Relaxed structures from a DFT study of SiH3(NMe2) adsorbed on 4H-SiC(0001), with one OH on each top Si atom

They can include metastable forms and reference structures, such as a clean host or a free molecule. Learned potentials proposed many of the starting structures, and made any amorphous part.

A slab (C50H33NO12Si49), relaxed in r2SCAN+rVV10 with the first 36 atoms held:
145
Lattice="10.6518 0 0 -5.3259 9.2248 0 0 0 32" pbc="T T F"
H 0 0 5
H 5.326 0 5
H 2.663 1.538 5
H 7.989 1.538 5
H 0 3.075 5
H 5.326 3.075 5
H -2.663 4.613 5
H 2.663 4.613 5
H 0 6.15 5
H 5.326 6.15 5
H -2.663 7.688 5
H 2.663 7.688 5
C 0 0 6.098
C 5.326 0 6.098
C 2.663 1.537 6.098
C 7.989 1.537 6.098
C 0 3.075 6.098
C 5.326 3.075 6.098
C -2.663 4.612 6.098
C 2.663 4.612 6.098
C 0 6.15 6.098
C 5.326 6.15 6.098
C -2.663 7.687 6.098
C 2.663 7.687 6.098
Si 3.551 0 6.729
Si 8.877 0 6.729
Si 0.888 1.537 6.729
Si 6.213 1.537 6.729
Si -1.775 3.075 6.729
Si 3.551 3.075 6.729
Si 0.888 4.612 6.729
Si 6.213 4.612 6.729
Si -1.775 6.15 6.729
Si 3.551 6.15 6.729
Si -4.438 7.687 6.729
Si 0.888 7.687 6.729
C 3.551 0.002 8.617
C 8.876 0 8.617
C 0.888 1.536 8.617
C 6.214 1.536 8.616
C -1.775 3.076 8.617
C 3.55 3.076 8.617
C 0.888 4.611 8.617
C 6.213 4.611 8.616
C -1.774 6.151 8.617
C 3.55 6.151 8.617
C -4.438 7.686 8.616
C 0.888 7.686 8.617
Si 2.663 1.54 9.247
Si 7.989 1.538 9.246
Si 0.001 3.073 9.247
Si 5.326 3.073 9.245
Si -2.663 4.614 9.245
Si 2.662 4.614 9.247
Si 0.001 6.148 9.247
Si 5.326 6.149 9.245
Si -2.663 7.689 9.245
Si 2.663 7.688 9.248
Si 0.001 9.224 9.246
Si 5.326 9.223 9.246
C 2.662 1.543 11.131
C 7.99 1.541 11.129
C 0.001 3.07 11.13
C 5.326 3.069 11.127
C -2.663 4.616 11.127
C 2.663 4.617 11.131
C 0.001 6.145 11.131
C 5.327 6.146 11.127
C -2.663 7.692 11.126
C 2.662 7.69 11.133
C 0.001 9.221 11.129
C 5.326 9.22 11.129
Si 1.775 0.006 11.762
Si 7.102 0.006 11.765
Si 4.438 1.531 11.764
Si 9.765 1.531 11.764
Si 1.776 3.083 11.769
Si 7.101 3.081 11.761
Si -0.888 4.605 11.763
Si 4.44 4.606 11.762
Si -3.55 6.156 11.76
Si 1.776 6.154 11.772
Si -0.888 7.682 11.761
Si 4.438 7.68 11.764
C 4.446 4.596 13.646
C -0.883 7.673 13.648
C 1.78 0.016 13.654
C 7.107 0.016 13.658
C 4.443 1.521 13.658
C 9.77 1.52 13.656
C 1.781 3.093 13.664
C 7.107 3.09 13.653
C -0.884 4.593 13.653
C -3.543 6.167 13.65
C 1.78 6.163 13.671
C 4.443 7.669 13.657
Si 2.673 1.554 14.265
Si 8.001 1.556 14.263
Si 0.011 3.057 14.265
Si 5.338 3.058 14.261
Si -2.652 4.631 14.259
Si 2.681 4.631 14.285
Si 0.006 6.131 14.264
Si 5.341 6.128 14.257
Si -2.65 7.706 14.26
Si 2.675 7.704 14.271
Si -5.314 9.204 14.262
Si 0.011 9.204 14.264
O 2.757 1.615 15.918
O 8.104 1.638 15.913
O 0.1 2.973 15.917
O 5.448 2.97 15.911
O -2.559 4.707 15.91
O 2.894 4.668 15.908
O 5.436 6.043 15.908
O 0.046 6.071 15.908
O -2.556 7.779 15.911
O 2.777 7.787 15.922
O -5.215 9.126 15.914
O 0.111 9.123 15.913
H 1.941 1.965 16.309
H 7.303 2.011 16.317
H -0.707 2.6 16.307
H 4.643 2.609 16.314
H 7.296 5.091 16.31
H 4.641 5.622 16.277
H -0.76 5.679 16.282
H 1.97 8.144 16.326
H -3.352 8.163 16.312
H -0.674 8.72 16.317
H 4.637 8.749 16.314
H 2.22 4.928 16.579
H 2.562 3.102 18.289
H 4.044 4.955 18.311
H 3.423 6.611 18.383
H 0.861 7.489 18.354
H 0.826 3.333 18.539
N 1.957 5.103 18.462
H -0.632 5.539 18.524
C 1.814 3.694 18.827
C 3.296 5.602 18.779
Si 0.651 6.148 18.943
H 1.958 3.519 19.903
H 3.498 5.614 19.86
H 0.614 6.303 20.43

A slab (C50H33NO12Si49), relaxed in r2SCAN+rVV10 with the first 36 atoms held:
145
Lattice="10.6518 0 0 -5.3259 9.2248 0 0 0 32" pbc="T T F"
H 0 0 5
H 5.326 0 5
H 2.663 1.538 5
H 7.989 1.538 5
H 0 3.075 5
H 5.326 3.075 5
H -2.663 4.613 5
H 2.663 4.613 5
H 0 6.15 5
H 5.326 6.15 5
H -2.663 7.688 5
H 2.663 7.688 5
C 0 0 6.098
C 5.326 0 6.098
C 2.663 1.537 6.098
C 7.989 1.537 6.098
C 0 3.075 6.098
C 5.326 3.075 6.098
C -2.663 4.612 6.098
C 2.663 4.612 6.098
C 0 6.15 6.098
C 5.326 6.15 6.098
C -2.663 7.687 6.098
C 2.663 7.687 6.098
Si 3.551 0 6.729
Si 8.877 0 6.729
Si 0.888 1.537 6.729
Si 6.213 1.537 6.729
Si -1.775 3.075 6.729
Si 3.551 3.075 6.729
Si 0.888 4.612 6.729
Si 6.213 4.612 6.729
Si -1.775 6.15 6.729
Si 3.551 6.15 6.729
Si -4.438 7.687 6.729
Si 0.888 7.687 6.729
C 3.551 0.001 8.617
C 8.877 0.001 8.617
C 0.888 1.536 8.617
C 6.214 1.536 8.616
C -1.775 3.077 8.617
C 3.551 3.075 8.617
C 0.888 4.611 8.616
C 6.214 4.611 8.617
C -1.775 6.151 8.617
C 3.551 6.151 8.617
C -4.438 7.686 8.617
C 0.888 7.686 8.616
Si 2.663 1.538 9.248
Si 7.989 1.539 9.244
Si 0.001 3.074 9.246
Si 5.326 3.073 9.246
Si -2.663 4.615 9.247
Si 2.663 4.614 9.246
Si 0 6.148 9.245
Si 5.327 6.148 9.247
Si -2.663 7.689 9.247
Si 2.663 7.689 9.245
Si -5.325 9.223 9.247
Si 0 9.224 9.245
C 2.662 1.54 11.133
C 7.989 1.543 11.126
C 0.001 3.072 11.129
C 5.326 3.07 11.129
C -2.663 4.618 11.131
C 2.664 4.616 11.129
C 0 6.144 11.127
C 5.327 6.145 11.13
C -2.663 7.692 11.131
C 2.663 7.691 11.127
C 0.001 9.221 11.127
C 5.327 9.22 11.131
Si 1.776 0.004 11.772
Si 7.102 0.007 11.76
Si 4.438 1.531 11.764
Si 9.764 1.532 11.761
Si 1.776 3.081 11.765
Si 7.101 3.081 11.762
Si -0.888 4.606 11.764
Si 4.439 4.606 11.764
Si -3.55 6.158 11.769
Si 1.775 6.156 11.762
Si -0.886 7.681 11.761
Si 4.438 7.68 11.763
C 9.769 1.523 13.648
C -0.88 7.671 13.646
C 1.78 0.014 13.671
C 7.109 0.017 13.65
C 4.443 1.52 13.657
C 1.781 3.091 13.658
C 7.106 3.091 13.654
C -0.883 4.596 13.658
C 4.444 4.595 13.656
C -3.545 6.169 13.664
C 1.781 6.165 13.653
C 4.442 7.669 13.653
Si 2.675 1.555 14.271
Si 8.002 1.557 14.26
Si 0.011 3.054 14.263
Si 5.338 3.054 14.262
Si -2.653 4.63 14.265
Si 2.675 4.632 14.263
Si 0.012 6.133 14.26
Si 5.337 6.132 14.265
Si -2.645 7.706 14.285
Si 2.674 7.706 14.26
Si 0.015 9.203 14.257
Si 5.331 9.207 14.265
O 2.777 1.638 15.922
O 8.095 1.63 15.911
O 0.111 2.973 15.913
O 5.436 2.976 15.914
O -2.569 4.691 15.918
O 2.778 4.713 15.913
O 0.122 6.046 15.911
O 5.426 6.047 15.917
O -2.432 7.743 15.908
O 2.766 7.782 15.911
O -5.282 9.147 15.908
O 0.11 9.117 15.908
H 1.971 1.998 16.326
H 7.3 2.014 16.311
H -0.674 2.571 16.317
H 4.636 2.599 16.313
H 7.267 5.043 16.309
H 1.977 5.086 16.317
H -0.684 5.686 16.313
H 4.619 5.673 16.306
H 1.969 8.166 16.31
H -0.685 8.693 16.275
H 4.565 8.754 16.282
H -3.101 8.016 16.581
H 0.877 1.384 18.334
H -2.785 6.205 18.294
H -1.285 8.041 18.31
H 3.437 0.479 18.365
N -3.371 8.212 18.446
H 6.133 6.454 18.537
H 4.695 8.673 18.528
C -3.529 6.809 18.825
C -2.029 8.7 18.768
Si 0.661 0.047 18.931
H -3.39 6.644 19.903
H -1.835 8.718 19.851
H 0.644 0.207 20.417

A slab (C50H33NO12Si49), relaxed in r2SCAN+rVV10 with the first 36 atoms held:
145
Lattice="10.6518 0 0 -5.3259 9.2248 0 0 0 32" pbc="T T F"
H 0 0 5
H 5.326 0 5
H 2.663 1.538 5
H 7.989 1.538 5
H 0 3.075 5
H 5.326 3.075 5
H -2.663 4.613 5
H 2.663 4.613 5
H 0 6.15 5
H 5.326 6.15 5
H -2.663 7.688 5
H 2.663 7.688 5
C 0 0 6.098
C 5.326 0 6.098
C 2.663 1.537 6.098
C 7.989 1.537 6.098
C 0 3.075 6.098
C 5.326 3.075 6.098
C -2.663 4.612 6.098
C 2.663 4.612 6.098
C 0 6.15 6.098
C 5.326 6.15 6.098
C -2.663 7.687 6.098
C 2.663 7.687 6.098
Si 3.551 0 6.729
Si 8.877 0 6.729
Si 0.888 1.537 6.729
Si 6.213 1.537 6.729
Si -1.775 3.075 6.729
Si 3.551 3.075 6.729
Si 0.888 4.612 6.729
Si 6.213 4.612 6.729
Si -1.775 6.15 6.729
Si 3.551 6.15 6.729
Si -4.438 7.687 6.729
Si 0.888 7.687 6.729
C 3.55 0 8.617
C 8.877 0.002 8.617
C 0.888 1.536 8.616
C 6.214 1.536 8.617
C -1.776 3.077 8.617
C 3.551 3.076 8.617
C 0.888 4.611 8.616
C 6.214 4.611 8.617
C -1.775 6.151 8.617
C 3.552 6.151 8.617
C -4.438 7.686 8.618
C 0.888 7.686 8.616
Si 0 -0.001 9.246
Si 2.663 1.539 9.245
Si 7.989 1.54 9.246
Si 0 3.073 9.245
Si 5.327 3.074 9.247
Si -2.664 4.615 9.247
Si 2.663 4.614 9.245
Si 0 6.149 9.244
Si 5.327 6.148 9.248
Si -2.664 7.688 9.248
Si 2.663 7.689 9.245
Si 0 9.223 9.245
C 2.663 1.541 11.128
C 7.989 1.543 11.131
C 0 3.07 11.127
C 5.327 3.071 11.13
C -2.663 4.618 11.131
C 2.663 4.617 11.127
C 0.001 6.147 11.126
C 5.328 6.146 11.132
C -2.664 7.69 11.133
C 2.664 7.692 11.127
C 0 9.22 11.128
C 5.326 9.222 11.13
Si 1.775 0.006 11.764
Si 7.101 0.006 11.762
Si 4.439 1.531 11.761
Si 9.764 1.532 11.766
Si 1.776 3.081 11.761
Si 7.103 3.083 11.768
Si -0.886 4.607 11.761
Si 4.438 4.607 11.764
Si -3.55 6.154 11.775
Si 1.776 6.157 11.76
Si -0.887 7.681 11.763
Si 4.439 7.682 11.764
C -0.879 4.598 13.644
C 1.78 0.017 13.656
C 7.106 0.015 13.653
C 4.444 1.519 13.652
C 9.768 1.522 13.661
C 1.781 3.09 13.651
C 7.107 3.092 13.662
C 4.442 4.595 13.655
C -3.545 6.162 13.676
C 1.783 6.167 13.651
C -0.882 7.67 13.654
C 4.444 7.673 13.652
Si 2.675 1.557 14.261
Si 7.998 1.554 14.267
Si 0.013 3.059 14.26
Si 5.337 3.056 14.257
Si -2.643 4.626 14.285
Si 2.673 4.631 14.26
Si 0.014 6.129 14.257
Si 5.332 6.131 14.276
Si -2.649 7.706 14.268
Si 2.676 7.706 14.261
Si -5.314 9.204 14.265
Si 0.012 9.204 14.26
O 2.779 1.643 15.912
O 8.079 1.611 15.921
O 0.13 2.974 15.911
O 5.428 2.965 15.908
O -2.415 4.656 15.904
O 2.759 4.705 15.911
O 0.099 6.042 15.909
O 5.372 6.076 15.92
O -2.538 7.81 15.915
O 2.767 7.779 15.912
O -5.216 9.12 15.916
O 0.114 9.129 15.911
H 7.247 1.916 16.316
H 1.984 2.029 16.313
H -0.682 2.638 16.32
H 4.626 2.579 16.297
H 1.96 5.086 16.308
H -0.698 5.615 16.269
H 4.569 5.684 16.299
H -3.345 8.171 16.315
H 1.969 8.161 16.311
H 4.644 8.723 16.312
H -0.687 8.756 16.314
H 7.543 4.631 16.609
H -2.541 6.469 18.126
H -1.375 4.346 18.318
H 4.563 4.509 18.309
H 6.36 6.529 18.311
N 7.194 4.603 18.43
H 5.784 2.403 18.615
H 8.366 2.864 18.632
C -3.385 6.046 18.677
C -2.231 3.931 18.859
Si 5.717 3.844 18.954
H -3.256 6.277 19.744
H -2.042 4.051 19.935
H 5.556 3.962 20.434

A slab (C50H33NO12Si49), relaxed in r2SCAN+rVV10 with the first 36 atoms held:
145
Lattice="10.6518 0 0 -5.3259 9.2248 0 0 0 32" pbc="T T F"
H 0 0 5
H 5.326 0 5
H 2.663 1.538 5
H 7.989 1.538 5
H 0 3.075 5
H 5.326 3.075 5
H -2.663 4.613 5
H 2.663 4.613 5
H 0 6.15 5
H 5.326 6.15 5
H -2.663 7.688 5
H 2.663 7.688 5
C 0 0 6.098
C 5.326 0 6.098
C 2.663 1.537 6.098
C 7.989 1.537 6.098
C 0 3.075 6.098
C 5.326 3.075 6.098
C -2.663 4.612 6.098
C 2.663 4.612 6.098
C 0 6.15 6.098
C 5.326 6.15 6.098
C -2.663 7.687 6.098
C 2.663 7.687 6.098
Si 3.551 0 6.729
Si 8.877 0 6.729
Si 0.888 1.537 6.729
Si 6.213 1.537 6.729
Si -1.775 3.075 6.729
Si 3.551 3.075 6.729
Si 0.888 4.612 6.729
Si 6.213 4.612 6.729
Si -1.775 6.15 6.729
Si 3.551 6.15 6.729
Si -4.438 7.687 6.729
Si 0.888 7.687 6.729
C 3.551 0.001 8.617
C 8.877 0.001 8.617
C 0.888 1.536 8.617
C 6.213 1.536 8.617
C -1.775 3.076 8.617
C 3.551 3.076 8.617
C 0.888 4.611 8.617
C 6.213 4.611 8.617
C -1.775 6.151 8.617
C 3.551 6.151 8.617
C -4.438 7.686 8.617
C 0.888 7.686 8.617
Si 2.663 1.539 9.246
Si 7.989 1.539 9.246
Si 0 3.073 9.246
Si 5.326 3.073 9.246
Si -2.663 4.614 9.246
Si 2.663 4.614 9.246
Si 0 6.148 9.246
Si 5.326 6.148 9.246
Si -2.663 7.689 9.246
Si 2.663 7.689 9.246
Si -5.326 9.223 9.246
Si 0 9.223 9.246
C 2.663 1.542 11.129
C 7.989 1.542 11.129
C 0 3.07 11.129
C 5.326 3.07 11.13
C -2.663 4.617 11.129
C 2.663 4.617 11.13
C 0 6.146 11.129
C 5.326 6.145 11.13
C -2.663 7.691 11.13
C 2.663 7.692 11.129
C 0 9.22 11.13
C 5.326 9.22 11.129
Si 1.775 0.006 11.764
Si 7.101 0.006 11.764
Si 4.438 1.531 11.764
Si 9.764 1.531 11.764
Si 1.775 3.081 11.764
Si 7.101 3.082 11.765
Si -0.887 4.606 11.763
Si 4.438 4.606 11.764
Si -3.551 6.155 11.765
Si 1.775 6.156 11.764
Si -0.888 7.681 11.765
Si 4.438 7.681 11.764
C 1.78 0.016 13.656
C 7.107 0.017 13.655
C 4.443 1.521 13.656
C 9.769 1.52 13.656
C 1.781 3.091 13.657
C 7.106 3.092 13.657
C -0.882 4.595 13.653
C 4.443 4.595 13.656
C -3.546 6.165 13.657
C 1.78 6.167 13.657
C -0.883 7.67 13.658
C 4.443 7.671 13.654
Si 2.675 1.556 14.266
Si 8.001 1.557 14.265
Si 0.012 3.055 14.265
Si 5.338 3.056 14.265
Si -2.65 4.632 14.265
Si 2.675 4.631 14.265
Si 0.011 6.129 14.265
Si 5.336 6.131 14.264
Si -2.653 7.705 14.266
Si 2.675 7.707 14.265
Si -5.315 9.205 14.265
Si 0.012 9.206 14.262
O 2.778 1.629 15.916
O 8.1 1.631 15.914
O 0.114 2.978 15.914
O 5.443 2.982 15.914
O -2.52 4.701 15.911
O 2.776 4.707 15.914
O 0.104 6.044 15.915
O 5.43 6.064 15.91
O -2.558 7.778 15.915
O 2.773 7.785 15.914
O -5.209 9.13 15.913
O 0.118 9.132 15.911
H 1.977 1.992 16.326
H 7.305 2.007 16.323
H -0.685 2.611 16.323
H 4.644 2.62 16.328
H 1.977 5.075 16.324
H -0.692 5.649 16.308
H 4.641 5.682 16.325
H -3.361 8.142 16.323
H 1.981 8.174 16.318
H -0.678 8.76 16.323
H 4.653 8.751 16.328
H 7.354 5.062 16.366
H -0.335 7.54 18.107
H 6.966 5.611 18.306
H -1.583 8.773 18.399
H -3.981 7.995 18.585
C -0.96 8.015 18.878
Si -3.432 6.768 19.217
H -0.43 5.415 19.569
N -1.785 7.054 19.58
H -0.29 8.525 19.58
C -1.016 6.034 20.265
H 6.489 6.452 20.472
H -1.676 5.372 20.83
H -0.317 6.492 20.974
